Relaxed structures: In0.5625Al0.4375As/In0.5Al0.3125Ga0.1875As on InP(110)

Each layer is strained to the substrate's lattice, and an alloy is one quasirandom cell.

A superlattice of the two layers (Al24As64Ga6In34), relaxed in r2SCAN:
128
Lattice="8.3226 0 0 0 11.77 0 0 0 33.2532" pbc="T T T"
In 4.196 0.053 1.04
In 8.283 0.056 1.017
As 6.129 4.273 1.029
As 2.179 4.422 1.032
Al 4.19 5.806 1.042
In 8.278 5.811 1.044
As 6.232 10.233 1.057
As 2.087 10.316 1.055
As 8.224 1.59 3.137
In 2.136 2.963 3.21
Al 6.195 2.956 3.151
As 4.173 7.11 3.157
As 0.004 7.323 3.167
In 2.151 8.79 3.164
In 6.186 8.787 3.227
As 4.276 1.445 3.259
As 6.142 4.313 5.231
As 2.191 10.406 5.229
Al 4.194 0.044 5.283
In 8.288 0.047 5.258
Al 4.2 5.822 5.273
In 8.287 5.823 5.282
As 2.182 4.436 5.382
As 6.129 10.3 5.384
As 4.164 1.551 7.24
As 0.003 1.69 7.312
Al 2.13 2.965 7.33
Al 6.199 2.958 7.304
As 4.282 7.237 7.317
As 8.221 7.439 7.322
In 2.143 8.796 7.297
Al 6.195 8.8 7.332
As 2.189 4.402 9.319
As 6.227 10.203 9.331
In 4.195 0.057 9.404
In 8.282 0.057 9.37
As 6.128 4.29 9.402
Al 4.195 5.816 9.36
In 8.287 5.818 9.379
As 2.086 10.319 9.406
As 8.219 1.599 11.485
In 2.135 2.976 11.541
Al 6.197 2.968 11.514
As 4.169 7.108 11.469
As 0.009 7.302 11.525
In 2.147 8.783 11.505
In 6.192 8.783 11.537
As 4.28 1.454 11.628
As 2.189 10.428 13.539
In 8.289 0.05 13.59
As 6.138 4.307 13.601
Al 4.196 5.82 13.579
Al 4.197 0.051 13.652
As 2.187 4.417 13.748
In 8.289 5.824 13.657
As 6.136 10.307 13.693
As 4.275 7.32 15.537
Al 6.2 2.907 15.648
In 2.138 8.857 15.621
As 4.172 1.466 15.691
As 0.002 1.652 15.658
Al 2.133 2.917 15.692
As 8.223 7.481 15.675
Al 6.192 8.856 15.674
Al 4.19 0.049 17.73
In 8.28 0.051 17.744
As 6.234 4.221 17.734
As 2.083 4.284 17.729
In 4.191 5.846 17.727
In 8.287 5.847 17.722
As 6.123 10.273 17.703
As 2.185 10.426 17.709
As 4.161 1.471 19.768
Al 2.111 2.909 19.764
Ga 6.209 2.89 19.817
As 8.219 7.477 19.769
In 2.111 8.89 19.815
Ga 6.206 8.893 19.757
As 0 1.581 19.89
As 4.265 7.369 19.878
As 2.188 4.42 21.695
As 6.236 10.419 21.702
Al 4.191 0.055 21.799
Al 8.283 0.063 21.813
As 6.131 4.313 21.849
Al 4.193 5.839 21.808
In 8.285 5.833 21.8
As 2.076 10.543 21.848
As 8.213 1.475 23.811
In 2.113 2.895 23.848
As 4.163 7.242 23.814
As 4.267 1.365 23.895
Ga 6.203 2.884 23.884
As 0.004 7.364 23.903
In 2.122 8.883 23.877
In 6.207 8.879 23.851
Al 4.195 0.048 25.992
In 8.285 0.05 26.02
As 6.236 4.204 25.985
In 4.191 5.842 26.043
In 8.281 5.841 26.013
As 2.19 10.424 25.984
As 2.075 4.306 26.063
As 6.127 10.309 26.063
As 4.155 1.469 28.022
As 8.215 7.498 28.037
Al 2.111 2.9 28.056
Ga 6.207 2.882 28.079
In 2.115 8.9 28.104
Ga 6.204 8.898 28.075
As 0.003 1.574 28.168
As 4.269 7.375 28.199
As 2.189 4.441 29.955
In 8.288 5.834 30.048
As 6.233 10.417 30.019
Al 4.188 0.054 30.052
Al 8.285 0.066 30.11
As 6.137 4.326 30.101
Al 4.195 5.844 30.132
As 2.081 10.528 30.165
As 4.26 1.454 32.072
As 8.213 1.52 32.092
In 2.106 2.947 32.114
In 6.206 8.814 32.121
Ga 6.201 2.94 32.16
As 4.17 7.159 32.217
As 0.004 7.321 32.174
In 2.127 8.825 32.176
